Relaxed structures: amorphous Hf44Zr31Al25 oxynitride with 28% N

A learned potential made each cell by melting and quenching, and DFT then relaxed it at 0 K.

A cell of the glass, with its volume free (Al10Hf17N18O46Zr12), relaxed in r2SCAN+rVV10:
103
Lattice="10.7137 0 0 0 10.7137 0 0 0 10.7137" pbc="T T T"
O 7.694 3.159 0.241
N 7.278 10.693 0.23
Hf 6.29 5.329 0.345
Hf 3.886 0.083 0.434
Zr 6.486 8.538 0.388
O 5.031 1.793 0.524
Al 6.778 1.682 0.691
Zr 3.545 6.978 0.741
N 10.12 1.848 0.765
N 1.967 2.838 0.768
Al 1.365 9.121 0.876
N 9.776 4.673 0.956
N 4.613 9.022 1.016
O 1.809 0.179 1.063
Zr 9.23 10.504 1.209
Hf 3.898 3.325 1.267
Hf 1.069 4.703 1.324
Hf 9.479 6.945 1.34
O 7.977 8.578 1.844
N 10.524 8.902 1.837
O 5.795 4.167 1.917
O 3.225 5.243 1.93
N 5.7 6.777 1.918
N 2.452 8.127 2.026
Zr 8.947 2.983 2.252
Hf 0.906 1.663 2.484
O 7.05 1.842 2.454
O 0.565 6.297 2.553
O 4.276 0.274 2.682
N 9.64 0.898 3.019
N 0.543 3.556 3.036
Hf 4.166 8.938 3.094
O 8.925 6.582 3.314
N 3.951 2.95 3.374
Zr 4.733 5.187 3.463
Zr 7.114 7.469 3.485
Hf 1.044 8.136 3.595
Zr 5.526 1.597 3.73
O 8.714 3.934 3.992
O 5.937 9.156 4.077
Zr 10.494 5.167 4.208
O 4.258 7.136 4.285
O 2.636 9.264 4.389
O 1.413 1.36 4.471
N 6.466 5.813 4.735
O 3.142 4.946 4.842
Hf 9.189 10.675 4.76
O 7.098 0.501 5.033
Zr 2.636 2.988 5.124
O 6.28 3.02 5.111
O 8.16 8.732 5.096
N 0.09 9.459 5.058
Al 7.647 4.51 5.291
N 0.847 6.806 5.255
Al 5.242 6.737 5.715
Al 6.573 9.566 5.744
Hf 1.823 10.54 5.685
O 3.611 1.205 5.828
O 0.802 4.021 5.779
O 9.241 5.599 5.859
O 9.314 1.428 6.146
Zr 9.815 7.73 6.198
Hf 2.233 5.738 6.538
O 5.803 8.173 6.563
Hf 7.091 1.874 6.664
O 8.077 3.649 6.823
O 3.031 3.726 7.143
N 4.372 6.063 7.166
O 6.027 10.693 7.16
Hf 10.089 4.021 7.338
O 3.337 9.544 7.316
O 9.05 9.614 7.339
N 1.176 0.152 7.662
Hf 4.071 0.772 7.814
O 5.389 2.413 7.835
O 8.603 7.054 7.809
Hf 9.88 0.668 7.942
O 0.751 5.429 7.961
O 0.261 8.145 7.989
O 2.48 7.34 8.143
Zr 4.52 7.951 8.154
Zr 4.678 4.295 8.293
Al 1.766 9.174 8.28
O 7.871 1.181 8.478
N 10.514 2.528 8.804
O 6.494 5.033 8.903
Al 7.996 5.887 8.927
O 9.193 4.678 9.027
Al 6.753 10.607 9.028
Al 1.02 6.722 9.15
Hf 9.153 8.52 9.089
O 7.106 8.87 9.088
O 4.966 10.358 9.373
O 3.027 1.244 9.472
O 5.046 7.137 9.936
O 10.063 10.313 9.876
O 2.221 9.067 10.023
Hf 1.085 1.528 10.086
Al 9.408 3.385 10.242
O 4.444 4.508 10.331
O 10.467 7.38 10.258
O 1.928 6.022 10.527
N 7.849 6.735 10.608

A cell of the glass, with its volume free (Al9Hf16N17O44Zr12), relaxed in r2SCAN+rVV10:
98
Lattice="10.7102 0 0 0 10.7102 0 0 0 10.7102" pbc="T T T"
Hf 1.066 1.072 0.014
N 5.369 9.759 0.088
Hf 9.201 3.205 0.22
Zr 3.155 3.923 0.192
O 7.415 1.873 0.495
N 7.543 4.454 0.635
Hf 7.387 8.765 0.582
Hf 4.686 7.714 0.728
Al 6.091 3.158 0.774
Zr 1.569 8.143 0.835
O 4.459 2.17 0.944
Al 4.326 0.36 0.974
O 10.007 1.49 1.168
O 8.035 6.919 1.252
O 10.46 3.931 1.648
O 0.924 9.794 1.843
O 5.404 5.984 1.901
Zr 8.242 0.882 2.043
Al 7.126 5.576 2.012
N 8.606 9.552 2.011
O 1.652 1.828 2.1
N 3.111 7.417 2.082
O 6.086 8.454 2.14
O 0.33 7.036 2.204
N 2.776 4.438 2.269
O 5.776 3.251 2.632
N 3.86 0.328 2.758
Al 10.631 2.368 2.755
Zr 0.904 5.141 2.836
O 8.599 2.583 3.113
Hf 3.726 2.656 3.104
O 6.599 0.419 3.179
Zr 10.292 8.697 3.245
Zr 3.965 6.057 3.267
Zr 1.939 0.067 3.463
O 10.358 0.754 3.605
O 7.431 5.058 3.662
Zr 7.175 9.146 3.685
Al 4.998 0.24 4.171
O 0.359 3.454 4.164
Zr 7.003 2.97 4.268
O 9.42 7.012 4.424
O 3.979 4.216 4.595
O 1.58 5.859 4.646
O 6.379 7.506 4.555
N 1.112 9.086 4.559
O 2.376 1.865 4.652
O 8.916 9.515 4.717
O 5.057 1.905 4.778
Al 9.556 0.395 5.16
O 3.951 6.828 5.25
O 6.053 9.989 5.311
O 3.542 10.371 5.345
Zr 7.69 6.162 5.368
O 8.021 1.322 5.492
Al 0.892 2.54 5.662
Hf 0.16 6.716 5.885
O 7.306 4.136 5.958
Zr 3.151 5.157 6.153
Zr 5.044 8.349 6.189
N 0.344 0.741 6.261
Hf 3.661 1.562 6.467
Hf 1.698 9.695 6.465
O 9.258 5.794 6.707
O 2.306 3.143 6.852
O 10.412 3.187 6.983
O 6.58 7.146 6.987
Hf 6.935 0.463 7.117
O 1.349 5.573 7.22
N 0.533 8.175 7.234
O 5.358 1.644 7.417
O 3.23 8.407 7.398
Hf 8.537 3.94 7.558
O 8.712 10.239 7.627
O 2.846 0.293 7.769
O 4.228 5.442 7.773
N 5.723 9.507 7.903
Hf 9.981 1.115 8.062
O 8.071 2.036 8.115
Al 6.623 8.035 8.543
Hf 1.072 3.826 8.629
O 7.117 4.931 8.576
Hf 1.945 7.012 8.731
Hf 10.035 8.79 8.793
Al 5.457 5.354 9.021
Hf 3.931 9.746 9.088
O 9.569 4.705 9.34
N 0.192 10.489 9.382
N 8.199 8.13 9.477
N 10.567 2.42 9.571
O 2.291 2.537 9.763
N 2.055 5.195 9.819
N 5.949 6.91 9.903
N 0.401 7.512 9.957
Hf 8.131 6.025 10.062
N 3.146 8.075 10.059
O 5.061 4.143 10.254
O 2.9 0.084 10.63

A cell of the glass, with its volume free (Al9Hf17N17O44Zr11), relaxed in r2SCAN+rVV10:
98
Lattice="10.6922 0 0 0 10.6922 0 0 0 10.6922" pbc="T T T"
Hf 10.549 1.003 0.057
N 0.288 3.087 0.125
Al 6.558 5.994 0.108
Zr 8.717 8.872 0.099
O 0.861 9.384 0.238
Hf 5.338 9.686 0.26
O 8.691 1.861 0.438
N 7.795 4.656 0.519
O 5.032 5.073 0.473
Zr 0.906 7.315 0.648
O 7.327 7.483 0.734
Al 2.594 1.088 0.867
O 2.478 6.027 0.874
N 3.355 2.696 1.116
Zr 1.763 4.072 1.117
N 6.219 2.296 1.189
O 10.598 5.515 1.193
O 7.011 9.979 1.362
O 9.45 10.469 1.412
N 3.925 10.691 1.505
O 4.914 8.312 1.728
O 1.102 0.857 1.826
O 9.8 8 1.763
Zr 7.859 1.019 2.191
Hf 6.612 4.164 2.359
Hf 0.383 9.702 2.384
N 1.872 8.245 2.471
Hf 4.699 1.82 2.551
Zr 8.988 6.061 2.624
O 6.656 6.119 2.653
Zr 6.724 8.255 2.838
Hf 3.663 9.282 3.084
O 1.719 3.79 3.213
O 4.696 3.813 3.273
N 8.433 4.086 3.439
N 6.512 1.736 3.745
O 9.374 1.502 3.812
O 7.737 10 3.815
N 10.542 5.943 3.947
O 8.182 7.379 4.12
O 4.145 0.615 4.155
N 5.333 8.702 4.302
N 10.644 9.196 4.294
Zr 10.672 3.998 4.365
Zr 1.165 7.512 4.381
Hf 3.193 4.468 4.525
O 3.437 6.411 4.698
O 2.666 9.049 4.872
Hf 7.83 2.673 4.968
Hf 9.373 10.571 4.958
Hf 6.021 10.591 5.255
Al 4.694 7.413 5.479
O 1.907 1.312 5.588
Al 3.623 1.552 5.725
O 1.442 4.524 5.753
O 9.605 3.325 5.99
O 7.768 0.857 6.073
Hf 7.919 7.397 6.074
N 3.931 3.464 6.154
O 7.093 3.855 6.477
N 6.033 6.536 6.481
O 1.233 7.562 6.514
Al 2.446 8.856 6.558
N 4.895 0.745 6.71
N 6.904 9.158 6.696
O 10.07 0.35 6.829
Al 1.033 0.915 7.023
O 4.029 8.269 6.989
O 9.03 5.979 7.062
Al 8.718 4.261 7.175
Hf 5.3 4.549 7.318
O 9.291 8.483 7.316
Zr 1.968 4.086 7.721
O 1.868 10.089 7.659
O 3.605 5.559 7.899
Hf 8.238 10.369 7.85
O 1.245 2.337 7.995
Hf 10.649 7.114 8.049
Hf 5.728 8.072 8.086
Al 5.274 1.263 8.385
O 0.315 5.115 8.516
O 7.035 1.065 8.83
O 8.592 3.624 8.778
N 5.317 3.103 8.977
O 5.918 6.314 9.152
N 1.801 7.496 9.351
O 7.015 9.136 9.405
O 4.431 0.09 9.457
Zr 2.465 9.572 9.523
O 9.478 10.394 9.501
O 2.777 4.266 9.809
Hf 3.521 6.302 9.8
O 4.285 8.295 9.793
O 9.771 7.267 9.904
O 1.838 0.769 10.014
Hf 7.2 2.74 10.077
Zr 9.763 4.558 10.226
Al 4.32 3.54 10.484

A cell of the glass, with its volume free (Al10Hf17N18O46Zr12), relaxed in r2SCAN+rVV10:
103
Lattice="10.7896 0 0 0 10.7896 0 0 0 10.7896" pbc="T T T"
O 3.076 3.366 0.068
Hf 4.398 1.71 0.181
Hf 5.508 9.363 0.234
O 0.701 3.699 0.343
Zr 8.55 8.055 0.58
Zr 7.72 1.731 0.662
N 3.749 10.621 0.694
O 0.217 6.376 0.829
O 1.627 9.044 0.763
O 8.407 3.788 0.873
Al 1.66 7.292 1.016
Hf 10.609 10.564 1.097
O 5.598 5.676 1.332
Al 2.018 3.598 1.598
O 5.977 2.647 1.68
O 7.033 8.949 1.709
O 4.459 8.329 1.806
N 8.936 0.748 1.935
O 8.309 6.355 1.851
O 3.235 4.879 1.988
O 9.902 8.765 2.043
O 3.053 2.121 2.123
Hf 7.096 4.632 2.151
Hf 3.014 9.723 2.308
Hf 4.209 6.49 2.765
O 2.289 7.415 2.76
O 0.832 3.379 2.948
N 1.083 10.565 2.862
Zr 4.637 2.589 3.479
Al 9.014 6.531 3.467
Al 6.968 8.677 3.456
Al 8.416 0.57 3.773
O 5.894 4.233 3.788
O 8.501 4.859 3.797
O 5.887 7.25 3.801
Zr 10.708 9.114 3.832
Zr 1.802 1.562 3.86
N 3.775 0.115 3.991
O 10.66 6.801 3.957
O 8.445 2.344 4.221
O 8.387 7.921 4.299
Hf 10.195 3.642 4.361
N 7.045 10.201 4.434
N 3.125 2.917 4.776
N 3.609 5.946 4.846
Hf 1.68 6.659 4.836
O 5.851 1.809 4.858
N 9.632 10.435 4.861
O 0.112 1.973 4.967
O 1.66 8.699 5.081
Al 5.459 10.78 5.061
Zr 7.139 3.426 5.355
Al 2.955 9.867 5.385
O 0.842 4.803 5.495
O 4.59 9.031 5.545
O 1.808 0.492 5.744
Hf 5.302 6.894 5.719
Al 10.755 0.544 6.084
O 9.198 4.147 6.2
Hf 2.856 4.208 6.268
Hf 8.509 9.127 6.292
O 6.25 5.239 6.394
O 5.208 0.157 7.013
O 4.442 3.102 7.039
N 1.301 6.854 6.957
Hf 10.357 5.676 7.123
O 8.944 7.128 7.141
O 6.476 8.082 7.076
N 10.512 9.694 7.137
Zr 3.332 1.349 7.171
N 7.076 2.584 7.268
O 1.809 2.758 7.259
O 4.087 7.344 7.296
Al 1.213 8.717 7.298
O 2.851 9.775 7.282
O 10.161 1.582 7.418
Al 4.717 9.094 7.458
N 7.94 10.234 7.852
Hf 8.958 3.066 8.093
Hf 5.841 4.103 8.154
Hf 6.735 0.835 8.466
N 2.967 4.758 8.635
O 7.782 4.774 8.645
Zr 2.788 6.789 8.636
Hf 7.343 6.825 8.599
N 10.573 4.433 8.75
Zr 9.817 0.013 8.821
O 1.562 8.433 9.047
N 3.293 1.333 9.162
O 5.491 5.923 9.195
Zr 1.686 3.173 9.286
O 4.458 9.124 9.263
N 8.48 1.673 9.531
Zr 2.416 10.18 9.846
O 8.951 6.674 9.899
O 5.437 3.335 9.951
O 6.909 8.177 10.049
N 0.702 0.568 10.134
N 6.158 0.523 10.509
O 9.442 9.597 10.45
Hf 4.267 5.007 10.663
Zr 9.929 4.984 10.726
O 2.989 6.648 10.765

A cell of the glass, with its volume free (Al10Hf17N18O46Zr12), relaxed in r2SCAN+rVV10:
103
Lattice="10.8852 0 0 0 10.8852 0 0 0 10.8852" pbc="T T T"
Hf 1.685 5.758 0.09
Hf 8.062 9.765 0.191
Zr 4.834 0.499 0.252
Hf 4.967 7.958 0.418
Hf 8.394 2.209 0.513
Hf 2.325 9.517 0.633
O 10.536 5.916 0.708
O 1.384 7.706 0.671
O 3.721 6.35 0.927
Hf 10.876 0.542 1.048
Al 8.91 5.191 0.956
Zr 2.284 2.717 1.137
O 5.308 4.516 1.42
O 6.771 1.284 1.492
O 4.253 2.103 1.51
Hf 10.431 7.806 1.614
N 1.705 4.54 1.678
N 4.348 9.778 1.662
O 8.316 3.844 1.988
O 8.679 6.653 2.136
N 0.724 9.767 2.127
N 8.229 9.471 2.215
O 9.389 1.464 2.446
O 1.366 1.475 2.524
O 5.636 7.127 2.479
Zr 5.759 2.888 2.603
Al 4.519 5.699 2.594
Al 1.222 5.408 3.227
Hf 7.427 7.82 3.166
Zr 7.459 0.31 3.319
O 0.337 7.038 3.408
Al 4.71 10.08 3.44
O 5.391 0.83 3.631
O 2.983 5.719 3.626
Hf 9.314 3.18 3.683
O 10.842 4.316 3.755
Zr 1.536 10.729 3.841
O 7.345 2.379 4.073
N 5.278 4.311 4.068
O 6.221 9.382 4.134
O 3.33 9.544 4.489
N 8.391 7.798 5.04
N 0.119 10.053 5.013
O 8.284 10.806 5.116
Zr 10.694 8.007 5.224
O 10.089 2.066 5.349
O 2.25 1.244 5.389
Zr 3.748 4.926 5.421
O 8.519 4.264 5.483
O 4.534 6.821 5.511
Al 3.323 8.109 5.598
Zr 6.353 3.469 5.716
O 1.789 4.437 5.803
O 1.745 7.373 5.828
Zr 7.006 9.451 6.146
Hf 1.119 2.634 6.308
Hf 9.787 0.063 6.482
N 4.45 2.953 6.466
Zr 8.199 6.265 6.472
O 10.292 6.544 6.624
O 5.625 0.019 6.658
Al 9.263 3.045 6.659
Zr 3.782 0.844 6.888
N 6.364 5.169 6.916
O 3.977 8.469 7.223
O 10.591 4.036 7.264
O 6.802 7.82 7.293
O 10.275 9.182 7.306
O 7.681 2.679 7.43
Hf 1.179 5.912 7.422
O 3.416 5.386 7.552
O 8.038 10.509 7.596
O 10.262 1.646 7.73
Hf 5.116 6.699 7.657
O 2.462 10.555 8.007
N 2.011 2.301 8.122
Zr 6.648 0.959 8.485
Hf 3.842 3.366 8.472
O 8.402 6.114 8.521
Al 2.894 8.882 8.555
N 1.559 7.546 8.675
N 4.635 1.428 8.803
Hf 7.434 4.27 9.114
Hf 10.875 8.741 9.147
Hf 10.851 3.18 9.243
O 0.916 4.968 9.247
Al 1.806 0.797 9.372
O 5.472 4.173 9.432
O 4.998 6.571 9.676
O 7.018 2.356 9.947
Al 8.052 7.071 9.977
N 3.785 9.074 10.118
O 6.451 10.635 10.086
N 9.186 3.746 10.221
N 0.866 10.234 10.159
O 3.138 4.169 10.357
N 9.404 8.233 10.52
O 6.806 8.169 10.567
N 9.196 0.494 10.749
N 0.792 2.071 10.713
Al 4.662 5.084 10.735
O 7.51 5.601 10.794
O 2.868 0.704 10.858

A cell of the glass, with its volume free (Al9Hf16N17O44Zr12), relaxed in r2SCAN+rVV10:
98
Lattice="10.5813 0 0 0 10.5813 0 0 0 10.5813" pbc="T T T"
O 7.512 4.509 0.019
N 4.09 6.235 0.314
O 7.01 2.209 0.439
Hf 4.912 10.499 0.431
O 10.325 4.427 0.515
Al 7.497 6.125 0.546
O 0.962 6.814 0.479
O 8.971 7.003 0.837
Hf 7.946 8.879 0.935
O 1.611 9.766 0.997
O 10.231 1.312 1.147
Hf 0.954 2.963 1.235
Zr 3.577 4.554 1.635
Hf 5.123 7.22 1.739
O 2.889 2.517 1.859
O 3.292 8.149 1.858
O 5.937 9.123 1.869
Zr 7.079 3.646 2.003
Hf 10.431 5.946 1.994
O 8.128 10.525 2.133
N 6.619 5.825 2.182
O 4.049 0.211 2.284
N 1.635 4.948 2.577
N 5.182 3.451 2.942
Zr 2.369 9.615 2.864
O 0.404 2.514 3.125
O 8.117 8.065 3.098
Hf 9.566 0.95 3.184
O 8.871 5.093 3.188
O 4.078 5.914 3.179
O 8.207 2.547 3.337
Zr 4.074 1.767 3.534
O 0.405 7.286 3.45
Al 7.644 6.384 3.736
Zr 6.767 9.796 3.713
O 0.43 10.009 3.707
Zr 2.117 6.284 4.212
O 2.685 0.535 4.395
O 2.857 8.244 4.372
O 5.654 0.739 4.52
O 5.792 8.239 4.642
Zr 9.636 8.493 4.645
Al 0.918 3.058 4.678
Hf 4.934 4.638 4.682
N 8.474 10.299 4.706
O 2.616 3.423 5.019
Zr 8.555 3.816 5.032
N 6.825 5.101 5.065
O 10.556 4.43 5.211
O 8.5 6.984 5.361
N 0.01 1.649 5.518
O 3.841 6.061 5.668
Zr 1.358 0.033 5.804
O 4.814 2.822 5.927
Hf 4.307 8.092 5.93
O 7.747 2.169 6.011
O 1.191 6.525 6.071
Hf 9.092 0.674 6.526
N 10.282 9.367 6.501
Zr 6.018 1.232 6.643
Al 3.171 2.883 6.662
Al 10.53 5.336 6.804
O 2.566 8.936 6.77
O 8.775 4.758 6.952
Zr 7.262 6.043 7.018
N 4.945 9.999 7.14
N 2.236 1.382 7.258
O 5.228 7.158 7.615
Al 1.534 7.6 7.552
O 7.533 10.471 7.694
O 0.659 4.029 7.938
O 7.805 7.766 8.001
Al 0.736 2.256 8.184
O 3.457 3.749 8.158
N 10.432 6.696 8.195
Hf 9.673 8.555 8.349
Hf 3.209 10.275 8.335
O 6.21 4.872 8.353
N 9.832 1.239 8.517
O 6.564 2.142 8.478
Zr 6.145 8.905 8.583
N 2.508 6.587 8.755
Hf 4.279 5.578 8.95
N 1.324 9.19 8.953
Hf 0.855 5.442 9.55
Hf 7.965 0.979 9.585
Al 6.398 3.507 9.619
O 3.982 1.174 9.679
Al 3.265 2.81 9.724
N 4.198 9.098 9.77
O 1.505 1.973 9.853
N 9.239 9.643 10.11
Hf 0.406 0.08 10.213
N 6.68 10.119 10.183
O 4.757 3.721 10.343
O 2.286 4.169 10.513
O 6.559 7.481 10.529
Hf 2.529 7.958 10.496
